Relaxed structures: bilayer CdPSe3

The layers stand free in vacuum.

One layer alone (2 Cd, 2 P and 6 Se atoms), relaxed in r2SCAN+rVV10:
10
Lattice="6.5175 0 0 -3.2587 5.6443 0 0 0 25.92" pbc="T T F"
Se -1.046 1.815 14.571
Se 2.21 3.831 14.571
Se -1.164 5.643 14.571
P 0 0 15.211
Cd 3.259 1.881 16.341
Cd 0 3.763 16.343
P 0 0 17.472
Se 4.422 0.002 18.112
Se 1.049 1.813 18.112
Se 4.305 3.829 18.112
